Relaxed surfaces of Ba8Ta7O24 (P3m1)

Miller indices refer to the conventional cell with roughly a = 5.9 Å, c = 19.2 Å. A slab's termination, or an adsorbate's site, needn't be the most stable one. Unless it was free, the lattice is the bulk crystal's, which may come from another functional.

A (0001) slab (8 Ba, 24 O and 7 Ta atoms), relaxed in RPBE with the first 30 atoms held:
39
Lattice="5.9461 0 0 -2.973 5.1494 0 0 0 33.324" pbc="T T F"
Ba 0 3.433 6.718
O 1.549 0.894 6.966
O 4.397 0.894 6.966
O 2.973 3.361 6.966
Ta 2.973 1.716 7.833
Ba 0 0 8.947
O -1.441 2.601 9.323
O 1.441 2.601 9.323
O 0 5.097 9.323
Ta 0 3.433 10.415
Ba 2.973 1.716 11.548
O 0 1.727 11.63
O -1.477 4.286 11.63
O 1.477 4.286 11.63
Ta 0 0 12.775
O 1.464 0.845 13.943
O 4.482 0.845 13.943
O 2.973 3.459 13.943
Ba 0 3.433 14.189
Ta 2.973 1.716 15.063
Ba 0 0 16.408
O 2.973 0.074 16.378
O 1.55 2.538 16.378
O 4.396 2.538 16.378
Ta 2.973 1.716 17.67
Ba 0 3.433 18.644
O 1.456 0.84 18.743
O 4.491 0.84 18.743
O 2.973 3.469 18.743
Ta 0 0 20.049
O 0 1.668 21.085
O -1.529 4.315 21.085
O 1.529 4.315 21.085
Ba 2.973 1.716 21.434
Ta 0 3.433 22.56
O -1.424 2.611 23.43
O 1.424 2.611 23.43
O 0 5.077 23.43
Ba 0 0 23.709

A (0001) slab with N added as an adsorbate (8 Ba, 1 N, 24 O and 7 Ta atoms), relaxed in RPBE with the first 30 atoms held:
40
Lattice="5.9461 0 0 -2.973 5.1494 0 0 0 33.324" pbc="T T F"
Ba 0 3.433 6.718
O 1.549 0.894 6.966
O 4.397 0.894 6.966
O 2.973 3.361 6.966
Ta 2.973 1.716 7.833
Ba 0 0 8.947
O -1.441 2.601 9.323
O 1.441 2.601 9.323
O 0 5.097 9.323
Ta 0 3.433 10.415
Ba 2.973 1.716 11.548
O 0 1.727 11.63
O -1.477 4.286 11.63
O 1.477 4.286 11.63
Ta 0 0 12.775
O 1.464 0.845 13.943
O 4.482 0.845 13.943
O 2.973 3.459 13.943
Ba 0 3.433 14.189
Ta 2.973 1.716 15.063
Ba 0 0 16.408
O 2.973 0.074 16.378
O 1.55 2.538 16.378
O 4.396 2.538 16.378
Ta 2.973 1.716 17.67
Ba 0 3.433 18.644
O 1.456 0.84 18.743
O 4.491 0.84 18.743
O 2.973 3.469 18.743
Ta 0 0 20.049
O 1.523 4.203 20.877
O -0.102 1.651 20.967
O -1.48 4.358 21.071
Ba 2.911 1.823 21.432
Ta -0.011 3.651 22.615
O 3.691 0.128 23.194
O 1.199 2.444 23.354
O 4.313 2.662 23.506
N -1.227 3.855 24.2
Ba -0.189 0.557 24.413

A (0001) slab with N added as an adsorbate (8 Ba, 1 N, 24 O and 7 Ta atoms), relaxed in RPBE with the first 30 atoms held:
40
Lattice="5.9461 0 0 -2.973 5.1494 0 0 0 33.324" pbc="T T F"
Ba 0 0 7.106
O -1.424 2.611 7.428
O 1.424 2.611 7.428
O 0 5.078 7.428
Ta 0 3.433 8.299
Ba 2.973 1.716 9.435
O 0 1.687 9.793
O -1.512 4.306 9.793
O 1.512 4.306 9.793
Ta 0 0 10.774
O 1.456 0.84 12.081
O 4.491 0.84 12.081
O 2.973 3.469 12.081
Ba 0 3.433 12.18
Ta 2.973 1.716 13.154
Ba 0 0 14.416
O 2.973 0.074 14.446
O 1.55 2.538 14.446
O 4.396 2.538 14.446
Ta 2.973 1.716 15.761
Ba 0 3.433 16.635
O 1.464 0.845 16.881
O 4.482 0.845 16.881
O 2.973 3.459 16.881
Ta 0 0 18.049
O 0 1.727 19.194
O -1.477 4.286 19.194
O 1.477 4.286 19.194
Ba 2.973 1.716 19.276
Ta 0 3.433 20.409
O 1.428 2.501 21.32
O 0.086 5.072 21.37
O -1.503 2.639 21.483
Ba 0.089 0.116 21.872
Ta 3.016 1.959 23.067
O 2.291 3.578 23.654
O 1.802 0.746 23.79
O 4.637 0.954 23.926
N 4.238 2.14 24.643
Ba 0.214 4.01 24.848

A (0001) slab (8 Ba, 24 O and 7 Ta atoms), relaxed in RPBE with the first 30 atoms held:
39
Lattice="5.9461 0 0 -2.973 5.1494 0 0 0 33.324" pbc="T T F"
Ba 0 3.433 6.718
O 1.549 0.894 6.966
O 4.397 0.894 6.966
O 2.973 3.361 6.966
Ta 2.973 1.716 7.833
Ba 0 0 8.947
O -1.441 2.601 9.323
O 1.441 2.601 9.323
O 0 5.097 9.323
Ta 0 3.433 10.415
Ba 2.973 1.716 11.548
O 0 1.727 11.63
O -1.477 4.286 11.63
O 1.477 4.286 11.63
Ta 0 0 12.775
O 1.464 0.845 13.943
O 4.482 0.845 13.943
O 2.973 3.459 13.943
Ba 0 3.433 14.189
Ta 2.973 1.716 15.063
Ba 0 0 16.408
O 2.973 0.074 16.378
O 1.55 2.538 16.378
O 4.396 2.538 16.378
Ta 2.973 1.716 17.67
Ba 0 3.433 18.644
O 1.456 0.84 18.743
O 4.491 0.84 18.743
O 2.973 3.469 18.743
Ta 0 0 20.049
O -0.098 1.677 21.069
O 1.57 4.227 21.071
O -1.472 4.395 21.07
Ba 2.972 1.716 21.431
Ta -0.003 3.434 22.547
O 1.237 2.345 23.421
O -1.564 2.903 23.42
O 0.32 5.051 23.421
Ba 5.944 0.001 23.783

A (0001) slab with C added as an adsorbate (8 Ba, 1 C, 24 O and 7 Ta atoms), relaxed in RPBE with the first 30 atoms held:
40
Lattice="5.9461 0 0 -2.973 5.1494 0 0 0 33.324" pbc="T T F"
Ba 0 3.433 6.718
O 1.549 0.894 6.966
O 4.397 0.894 6.966
O 2.973 3.361 6.966
Ta 2.973 1.716 7.833
Ba 0 0 8.947
O -1.441 2.601 9.323
O 1.441 2.601 9.323
O 0 5.097 9.323
Ta 0 3.433 10.415
Ba 2.973 1.716 11.548
O 0 1.727 11.63
O -1.477 4.286 11.63
O 1.477 4.286 11.63
Ta 0 0 12.775
O 1.464 0.845 13.943
O 4.482 0.845 13.943
O 2.973 3.459 13.943
Ba 0 3.433 14.189
Ta 2.973 1.716 15.063
Ba 0 0 16.408
O 2.973 0.074 16.378
O 1.55 2.538 16.378
O 4.396 2.538 16.378
Ta 2.973 1.716 17.67
Ba 0 3.433 18.644
O 1.456 0.84 18.743
O 4.491 0.84 18.743
O 2.973 3.469 18.743
Ta 0 0 20.049
O -1.523 4.312 20.986
O -0.05 1.681 21.109
O 1.492 4.353 21.109
Ba 3.045 1.675 21.345
Ta 0.161 3.34 22.47
O 1.59 2.515 23.249
O -1.544 2.922 23.5
O -0.33 5.026 23.5
Ba -2.948 5.135 24.027
C -0.606 3.783 24.378

A (0001) slab with C added as an adsorbate (8 Ba, 1 C, 24 O and 7 Ta atoms), relaxed in RPBE with the first 30 atoms held:
40
Lattice="5.9461 0 0 -2.973 5.1494 0 0 0 33.324" pbc="T T F"
Ba 0 0 7.106
O -1.424 2.611 7.428
O 1.424 2.611 7.428
O 0 5.078 7.428
Ta 0 3.433 8.299
Ba 2.973 1.716 9.435
O 0 1.687 9.793
O -1.512 4.306 9.793
O 1.512 4.306 9.793
Ta 0 0 10.774
O 1.456 0.84 12.081
O 4.491 0.84 12.081
O 2.973 3.469 12.081
Ba 0 3.433 12.18
Ta 2.973 1.716 13.154
Ba 0 0 14.416
O 2.973 0.074 14.446
O 1.55 2.538 14.446
O 4.396 2.538 14.446
Ta 2.973 1.716 15.761
Ba 0 3.433 16.635
O 1.464 0.845 16.881
O 4.482 0.845 16.881
O 2.973 3.459 16.881
Ta 0 0 18.049
O 0 1.727 19.194
O -1.477 4.286 19.194
O 1.477 4.286 19.194
Ba 2.973 1.716 19.276
Ta 0 3.433 20.409
O -1.469 2.651 21.418
O 0.109 5.136 21.464
O 1.451 2.593 21.56
Ba 2.881 5.116 21.797
Ta 2.818 1.619 22.89
O 1.531 0.548 23.642
O 4.597 1.374 23.887
O 3.076 3.273 24.016
Ba -0.139 3.606 24.552
C 3.586 1.993 24.815

A (0001) slab with C added as an adsorbate (8 Ba, 1 C, 24 O and 7 Ta atoms), relaxed in RPBE with the first 30 atoms held:
40
Lattice="5.9461 0 0 -2.973 5.1494 0 0 0 33.324" pbc="T T F"
Ba 0 3.433 6.718
O 1.549 0.894 6.966
O 4.397 0.894 6.966
O 2.973 3.361 6.966
Ta 2.973 1.716 7.833
Ba 0 0 8.947
O -1.441 2.601 9.323
O 1.441 2.601 9.323
O 0 5.097 9.323
Ta 0 3.433 10.415
Ba 2.973 1.716 11.548
O 0 1.727 11.63
O -1.477 4.286 11.63
O 1.477 4.286 11.63
Ta 0 0 12.775
O 1.464 0.845 13.943
O 4.482 0.845 13.943
O 2.973 3.459 13.943
Ba 0 3.433 14.189
Ta 2.973 1.716 15.063
Ba 0 0 16.408
O 2.973 0.074 16.378
O 1.55 2.538 16.378
O 4.396 2.538 16.378
Ta 2.973 1.716 17.67
Ba 0 3.433 18.644
O 1.456 0.84 18.743
O 4.491 0.84 18.743
O 2.973 3.469 18.743
Ta 0 0 20.049
O 0.002 1.763 21.038
O -1.446 4.27 21.038
Ba 3.01 1.738 21.103
O 1.559 4.333 21.236
Ta -0.143 3.35 22.298
O 2.683 0.238 23.307
O 1.548 2.205 23.307
O -1.315 2.674 23.534
C 1.582 0.913 23.719
Ba 2.276 4.747 24.28

A (11-20) slab (32 Ba, 96 O and 28 Ta atoms), relaxed in r2SCAN with the first 62 atoms held:
156
Lattice="10.1335 0 0 0 19.0027 0 0 0 27.5739" pbc="T T F"
Ba 0 0.023 12.324
Ba 3.378 1.83 12.324
O 8.404 2.178 12.324
Ta 6.756 3.033 12.324
Ba 0 4.217 12.324
O 5.042 4.471 12.324
Ta 3.378 5.542 12.324
Ba 6.756 6.679 12.324
O 1.701 6.753 12.324
Ta 0 7.877 12.324
O 8.475 9.035 12.324
Ba 3.378 9.265 12.324
Ta 6.756 10.147 12.324
Ba 0 11.447 12.324
O 5.121 11.429 12.324
Ta 6.756 12.695 12.324
Ba 3.378 13.648 12.324
O 8.487 13.758 12.324
Ta 0 15.033 12.324
O 1.671 16.008 12.324
Ba 6.756 16.455 12.324
Ta 3.378 17.418 12.324
O 4.961 18.377 12.324
O 7.573 11.429 13.74
O 2.586 18.377 13.695
O 0.865 2.178 13.822
O 5.931 2.178 13.752
O 2.546 4.471 13.765
O 7.613 4.471 13.809
O 4.216 6.753 13.776
O 9.283 6.753 13.798
O 0.829 9.035 13.761
O 5.896 9.035 13.813
O 2.506 11.429 13.834
O 0.823 13.758 13.751
O 5.89 13.758 13.823
O 4.231 16.008 13.803
O 9.298 16.008 13.771
O 7.653 18.377 13.879
Ba 5.067 0.023 15.25
Ba 8.445 1.83 15.25
O 3.337 2.178 15.25
Ta 1.689 3.033 15.25
Ba 5.067 4.217 15.25
O 10.109 4.471 15.25
Ta 8.445 5.542 15.25
Ba 1.689 6.679 15.25
O 6.768 6.753 15.25
Ta 5.067 7.877 15.25
O 3.408 9.035 15.25
Ba 8.445 9.265 15.25
Ta 1.689 10.147 15.25
O 0.054 11.429 15.25
Ba 5.067 11.447 15.25
Ta 1.689 12.695 15.25
Ba 8.445 13.648 15.25
O 3.42 13.758 15.25
Ta 5.067 15.033 15.25
O 6.737 16.008 15.25
Ba 1.689 16.455 15.25
Ta 8.445 17.418 15.25
O 10.028 18.377 15.25
O 9.266 16.882 7.938
O 0.497 1.99 8.207
O 7.565 4.301 8.247
O 2.468 11.465 8.189
O 6.909 18.782 8.177
O 4.224 6.57 8.285
O 0.736 8.881 8.269
O 0.68 14.041 8.274
O 4.045 16.481 8.446
O 3.226 2.436 9.003
Ta 7.908 17.45 8.981
Ba 1.339 16.433 9.137
Ba 4.496 0.071 9.182
Ba 8.243 1.859 9.2
Ba 5.051 4.284 9.323
Ba 1.743 6.701 9.29
Ba 8.516 9.14 9.343
Ta 1.739 10.028 9.313
Ta 1.612 12.872 9.32
Ta 1.452 2.936 9.39
O 0.087 4.521 9.388
Ta 8.414 5.372 9.442
Ta 5.106 7.698 9.431
Ba 8.418 13.744 9.414
O 3.373 13.873 9.443
O 6.827 6.77 9.485
O 3.386 9.01 9.484
Ba 4.896 11.414 9.462
O 0.187 11.462 9.461
Ta 4.827 15.2 9.492
O 6.663 16.041 9.461
O 8.551 18.498 10.355
O 5.909 2.211 10.833
O 2.586 4.501 10.841
O 2.472 11.402 10.755
O 5.904 13.771 10.839
O 9.332 15.886 10.83
O 0.998 2.07 10.931
O 9.352 6.763 10.893
O 5.907 9.053 10.879
O 7.558 11.413 10.863
O 2.573 18.318 10.857
O 7.607 4.522 11.003
O 4.196 6.856 11.036
O 0.867 9.074 10.963
O 0.899 13.707 10.984
O 4.289 15.939 11.139
O 9.355 15.939 16.435
O 9.263 6.856 16.538
O 6.065 2.07 16.643
O 2.54 4.522 16.57
O 5.934 9.074 16.611
O 5.966 13.707 16.59
O 0.842 2.211 16.741
O 7.653 4.501 16.733
O 4.285 6.763 16.681
O 0.841 9.053 16.694
O 2.492 11.413 16.711
O 0.837 13.771 16.734
O 4.266 15.886 16.744
O 7.64 18.318 16.717
O 7.539 11.402 16.819
O 3.484 18.498 17.219
Ta 3.348 5.372 18.132
O 1.761 6.77 18.089
Ta 0.039 7.698 18.143
O 8.453 9.01 18.09
Ba 9.962 11.414 18.112
O 5.254 11.462 18.113
O 8.44 13.873 18.131
Ta 9.894 15.2 18.082
O 1.596 16.041 18.113
Ta 6.519 2.936 18.184
O 5.153 4.521 18.186
Ba 3.45 9.14 18.231
Ba 3.352 13.744 18.16
Ba 10.117 4.284 18.251
Ba 6.81 6.701 18.283
Ta 6.806 10.028 18.261
Ta 6.679 12.872 18.254
Ba 9.562 0.071 18.392
Ba 3.177 1.859 18.373
Ba 6.406 16.433 18.437
O 8.293 2.436 18.57
Ta 2.841 17.45 18.593
O 9.112 16.481 19.128
O 2.498 4.301 19.327
O 9.291 6.57 19.289
O 5.802 8.881 19.305
O 5.747 14.041 19.3
O 5.564 1.99 19.367
O 7.535 11.465 19.385
O 1.843 18.782 19.397
O 4.199 16.882 19.636

A (11-21) slab (32 Ba, 96 O and 28 Ta atoms), relaxed in r2SCAN with the first 72 atoms held:
156
Lattice="10.1335 0 0 5.0667 19.2266 0 0 0 29.7044" pbc="T T F"
O 8.404 1.262 12.202
O 7.573 10.621 12.21
Ta 6.756 2.108 12.332
Ba 10.133 3.278 12.513
O 5.89 12.936 12.483
O 5.042 3.529 12.551
O 10.957 12.925 12.555
Ta 3.378 4.587 12.714
O 4.231 15.157 12.845
Ba 6.756 5.711 12.887
O 1.701 5.784 12.898
O 9.298 15.152 12.877
Ta 10.133 6.895 13.069
O 7.653 17.509 13.131
O 8.475 8.04 13.246
Ba 3.378 8.267 13.281
O 12.72 17.481 13.312
Ta 6.756 9.138 13.415
O 5.931 1.045 13.613
O 5.121 10.406 13.61
Ba 10.133 10.423 13.613
O 0.865 1.034 13.682
Ta 6.756 11.657 13.803
Ba 3.378 12.599 13.947
O 2.546 3.31 13.975
O 7.613 3.303 14.018
O 8.487 12.708 13.964
Ta 10.133 13.968 14.158
O 4.216 5.563 14.334
O 11.804 14.932 14.307
O 9.283 5.56 14.355
Ba 6.756 15.373 14.375
Ta 13.511 16.325 14.521
O 5.896 7.813 14.717
O 10.963 7.821 14.665
O 4.961 17.273 14.667
Ba 10.133 17.914 14.766
Ba 8.445 0.473 15.041
O 7.573 10.19 15.009
O 3.337 0.817 15.094
O 12.64 10.176 15.102
Ta 1.689 1.663 15.224
Ba 5.067 2.833 15.404
O 10.109 3.084 15.442
O 5.89 12.48 15.446
O 10.957 12.491 15.374
Ta 8.445 4.142 15.605
O 9.298 14.712 15.736
Ba 1.689 5.266 15.778
O 6.768 5.339 15.79
O 4.231 14.707 15.768
Ta 5.067 6.45 15.961
O 12.72 17.064 16.022
O 3.408 7.595 16.137
Ba 8.445 7.822 16.172
O 7.653 17.036 16.203
Ta 11.822 8.693 16.306
O 0.865 0.6 16.505
Ba 5.067 9.978 16.504
O 10.187 9.961 16.501
O 5.931 0.589 16.574
Ta 11.822 11.212 16.694
Ba 8.445 12.154 16.839
O 2.546 2.858 16.909
O 7.613 2.865 16.867
O 3.42 12.263 16.855
Ta 5.067 13.523 17.049
O 4.216 5.115 17.246
O 9.283 5.118 17.225
O 6.737 14.487 17.198
Ba 11.822 14.928 17.266
Ta 8.445 15.88 17.412
O 9.898 1.387 8.173
O 2.544 2.689 8.399
O 7.333 3.794 8.55
Ba 7.551 1.248 8.76
O 4.156 6.23 8.871
Ta 0.922 2.378 9.179
O 10.854 8.472 9.213
Ba 4.658 3.741 9.397
O 12.591 11.048 9.496
O 10.017 3.996 9.578
Ta 8.195 4.805 9.823
Ba 1.614 6.113 9.841
O 10.842 13.626 9.965
O 6.754 6.199 10.059
Ta 5.01 7.171 10.191
Ba 8.483 8.528 10.309
O 4.273 15.908 10.285
O 3.374 8.447 10.444
Ta 11.819 9.485 10.417
O 7.254 17.988 10.536
O 5.894 1.587 10.724
O 1.037 1.456 10.766
Ba 4.875 10.84 10.774
O 10.327 10.856 10.76
Ta 11.822 12.326 10.812
O 2.619 3.827 11.143
Ba 8.502 12.967 11.09
O 13.528 13.262 11.082
Ta 5.035 14.561 11.23
O 6.919 15.189 11.225
O 9.89 17.336 11.173
O 7.627 3.782 11.329
Ba 11.838 15.746 11.371
O 9.321 6.005 11.487
Ta 8.166 16.769 11.522
O 4.225 6.103 11.667
O 5.925 8.284 11.804
O 10.996 8.291 11.913
Ba 5.068 18.382 11.938
Ba 3.35 0.97 12.002
O 12.595 10.661 12.045
O 5.933 7.42 17.491
O 10.987 7.363 17.568
O 10.018 16.879 17.558
Ba 4.75 17.317 17.671
Ba 3.308 0.017 17.801
O 12.631 9.713 17.941
O 7.557 9.704 18.048
Ta 6.583 1.222 18.145
O 5.948 12.016 18.173
O 8.333 0.597 18.316
O 10.997 12.039 18.323
Ba 10.183 2.444 18.408
O 5.226 2.794 18.425
O 9.392 14.281 18.424
Ta 3.381 3.519 18.509
O 4.279 14.243 18.618
O 1.787 4.895 18.699
Ba 6.867 4.864 18.798
Ta 10.2 5.814 18.864
O 8.464 7.144 18.954
O 7.649 16.643 18.966
Ba 3.465 7.253 19.085
O 12.814 16.528 19.187
O 5.596 0.229 19.324
Ta 6.806 8.141 19.275
Ba 9.969 9.494 19.328
O 5.284 9.562 19.335
O 2.598 2.199 19.487
Ta 6.751 10.968 19.697
Ba 3.44 11.706 19.676
O 8.474 11.963 19.703
O 9.333 4.553 19.867
Ta 10.047 13.249 19.899
O 5.813 6.832 20.124
O 11.936 13.791 20.215
Ba 10.207 17.15 20.349
Ba 6.676 14.437 20.371
O 7.555 9.38 20.602
Ta 13.059 15.393 20.639
O 5.786 11.95 20.896
O 9.285 14.323 21.133
O 4.616 15.385 21.324
O 11.981 16.222 21.816

A (10-10) slab (24 Ba, 72 O and 21 Ta atoms), relaxed in r2SCAN with the first 44 atoms held:
117
Lattice="5.8506 0 0 0 19.0027 0 0 0 31.0156" pbc="T T F"
O 0 18.377 12.237
O 1.452 6.753 12.982
O 4.399 6.753 12.982
O 1.479 16.008 12.967
O 4.372 16.008 12.967
Ba 0 1.83 13.82
Ta 0 5.542 13.82
O 2.925 9.035 13.79
Ba 0 9.265 13.82
Ba 0 13.648 13.82
O 2.925 13.758 13.778
Ta 0 17.418 13.82
O 2.925 2.178 13.861
O 1.371 18.377 14.612
O 4.48 18.377 14.612
O 1.441 4.471 14.652
O 4.41 4.471 14.652
O 1.509 11.429 14.692
O 4.341 11.429 14.692
Ta 2.925 3.033 15.509
Ba 2.925 6.679 15.509
O 0 6.753 15.497
Ta 2.925 10.147 15.509
Ta 2.925 12.695 15.509
O 0 16.008 15.528
Ba 2.925 16.455 15.509
O 1.498 2.178 16.334
O 4.353 2.178 16.334
O 1.436 9.035 16.369
O 4.414 9.035 16.369
O 1.426 13.758 16.375
O 4.424 13.758 16.375
O 2.925 11.429 17.144
Ba 0 0.023 17.198
Ba 0 4.217 17.198
O 2.925 4.471 17.223
Ta 0 7.877 17.198
Ba 0 11.447 17.198
Ta 0 15.033 17.198
O 2.925 18.377 17.304
O 1.473 6.753 18.049
O 4.377 6.753 18.049
O 1.447 16.008 18.033
O 4.404 16.008 18.033
O 2.775 15.726 7.473
O 2.941 6.633 7.624
Ba 2.933 13.481 8.598
O 5.77 2.138 8.718
Ba 2.899 9.088 8.687
O 0.062 8.892 8.842
Ta 2.931 17.009 8.769
O 4.405 18.08 8.8
Ba 3.067 1.482 8.89
O 5.749 13.955 8.888
Ta 2.925 5.496 9.032
O 1.58 18.209 9.021
O 1.405 4.485 9.496
O 4.426 4.483 9.527
O 1.376 11.434 9.632
O 4.46 11.402 9.641
Ta 0.026 2.97 10.311
Ta 5.846 10.041 10.325
O 2.916 6.759 10.437
Ta 5.845 12.836 10.355
O 2.983 16.018 10.411
Ba 0.017 16.465 10.438
Ba 0.001 6.664 10.574
O 1.498 2.112 11.11
O 4.427 2.112 11.171
O 4.382 9.014 11.247
O 1.477 9.029 11.268
O 1.477 13.808 11.278
O 4.366 13.765 11.337
O 0.006 11.404 11.929
Ba 2.922 11.407 12.056
Ba 2.937 4.153 12.206
O 0.01 4.408 12.154
Ta 2.923 7.899 12.195
Ta 2.93 14.927 12.201
Ba 2.913 0.006 12.406
Ba 2.932 9.264 18.83
Ba 2.931 1.894 18.923
Ta 2.932 5.496 18.872
O 5.842 9.026 18.917
Ba 2.922 13.634 18.905
O 5.839 13.723 18.9
Ta 2.926 17.393 18.888
O 0.012 2.216 18.978
O 1.569 4.429 19.694
O 4.313 4.435 19.691
O 1.571 18.333 19.766
O 4.28 18.338 19.763
O 1.356 11.391 19.889
O 4.493 11.34 19.975
O 2.932 15.886 20.327
Ba 0.034 6.511 20.529
O 2.903 6.811 20.497
Ba 5.849 16.395 20.612
Ta 0.074 10.058 20.665
Ta 0.012 2.913 20.775
Ta 5.843 12.87 20.755
O 1.54 8.971 21.425
O 1.482 13.837 21.417
O 4.347 13.813 21.432
O 1.513 2.058 21.473
O 4.362 2.061 21.479
O 4.617 8.887 21.67
O 0.019 4.447 21.952
Ta 3.047 7.914 22.111
Ba 2.932 18.893 22.076
O 0.074 11.457 22.169
Ta 2.921 15.395 22.186
Ba 2.944 4.212 22.276
Ba 2.912 11.624 22.329
O 1.573 16.503 22.687
O 4.279 16.488 22.693
O 2.977 6.688 23.414

A (10-11) slab (24 Ba, 72 O and 21 Ta atoms), relaxed in r2SCAN with the first 51 atoms held:
117
Lattice="5.8506 0 0 2.9253 19.6666 0 0 0 30.6421" pbc="T T F"
O 4.423 19.383 12.58
O 7.278 19.383 12.58
O 5.851 16.424 12.796
Ba 2.925 4.278 12.943
O 4.372 13.947 12.89
O 7.329 13.947 12.89
Ba 2.925 17.078 12.861
O 5.851 4.353 12.951
Ba 5.851 11.447 13.107
O 2.925 11.564 13.095
O 1.509 9.078 13.377
O 4.341 9.078 13.377
Ta 2.925 7.629 13.837
Ba 5.851 1.464 13.941
O 2.925 1.703 14.031
Ta 5.851 15.089 14.078
O 1.436 6.333 14.381
O 4.414 6.333 14.381
Ta 2.925 10.091 14.493
Ta 5.851 5 14.884
Ba 5.851 18.389 14.958
O 4.48 15.812 15.09
O 7.222 15.812 15.09
O 2.925 18.715 15.087
O 1.473 3.695 15.416
O 4.377 3.695 15.416
O 5.851 13.288 15.365
Ba 2.925 13.724 15.462
O 4.424 10.895 15.604
O 7.277 10.895 15.604
O 2.925 8.446 15.747
Ba 5.851 8.45 15.804
Ta 2.925 2.309 15.914
O 1.484 1.06 16.442
O 4.366 1.06 16.442
Ta 5.851 11.915 16.728
O 5.851 5.692 16.785
Ba 2.925 5.907 16.874
Ta 2.925 19.117 16.9
O 4.353 18.078 17.476
O 7.348 18.078 17.476
O 2.925 15.118 17.691
O 2.925 3.047 17.846
Ba 5.851 2.972 17.839
O 4.404 12.642 17.786
O 7.297 12.642 17.786
Ba 5.851 15.773 17.756
Ba 2.925 10.141 18.003
O 5.851 10.259 17.991
O 1.416 7.773 18.273
O 4.435 7.773 18.273
O 7.992 15.332 7.824
O 2.859 18.255 7.947
Ba 5.996 18.473 8.07
Ba 2.857 12.907 8.194
O 5.69 13.043 8.413
O 4.565 10.325 8.62
O 7.143 10.393 8.583
Ta 2.972 16.615 8.843
Ta 5.923 8.806 9.035
O 4.834 16.567 9.024
Ba 2.898 3.053 9.16
O 5.837 2.753 9.316
O 1.56 7.601 9.362
O 4.46 7.556 9.376
Ta 5.807 11.591 9.498
Ta 3.019 6.373 10.009
O 2.915 0.393 10.117
Ba 5.834 0.273 10.282
O 7.816 17.17 10.309
O 4.41 5 10.538
O 3.042 14.516 10.451
Ba 6.041 14.995 10.55
O 1.481 4.949 10.577
O 7.307 12.205 10.684
O 5.893 9.557 10.758
Ba 2.941 9.745 10.815
O 4.378 12.096 10.775
Ta 5.884 3.686 10.959
O 1.466 2.337 11.598
O 4.349 2.345 11.593
O 2.825 6.948 11.906
Ta 2.951 13.223 11.856
Ta 2.933 0.815 12.017
Ba 5.886 7.116 12.01
Ta 5.859 6.406 18.729
Ba 2.928 0.18 18.804
O 5.85 0.44 18.987
Ta 2.998 13.783 18.986
O 1.495 5.06 19.252
O 4.364 5.062 19.257
Ta 5.735 8.895 19.487
Ta 2.927 3.739 19.782
O 4.383 14.621 19.917
O 5.863 17.44 19.916
O 7.46 14.555 19.974
O 3.18 12.006 20.097
Ba 2.957 16.923 20.063
O 1.486 2.449 20.254
O 4.364 2.443 20.263
O 4.194 9.471 20.46
O 7.245 9.646 20.575
O 5.901 7.098 20.652
Ba 2.877 7.21 20.684
Ta 5.859 0.967 20.919
Ta 2.563 10.897 21.404
O 4.454 19.569 21.437
O 7.27 19.561 21.464
O 2.932 4.416 21.618
Ba 5.849 4.479 21.607
Ta 5.88 17.828 21.7
Ba 5.975 14.298 21.911
O 7.239 16.753 22.244
O 4.505 16.805 22.278
O 5.866 2.071 22.499
O 7.475 11.979 22.467
Ba 2.928 1.856 22.599
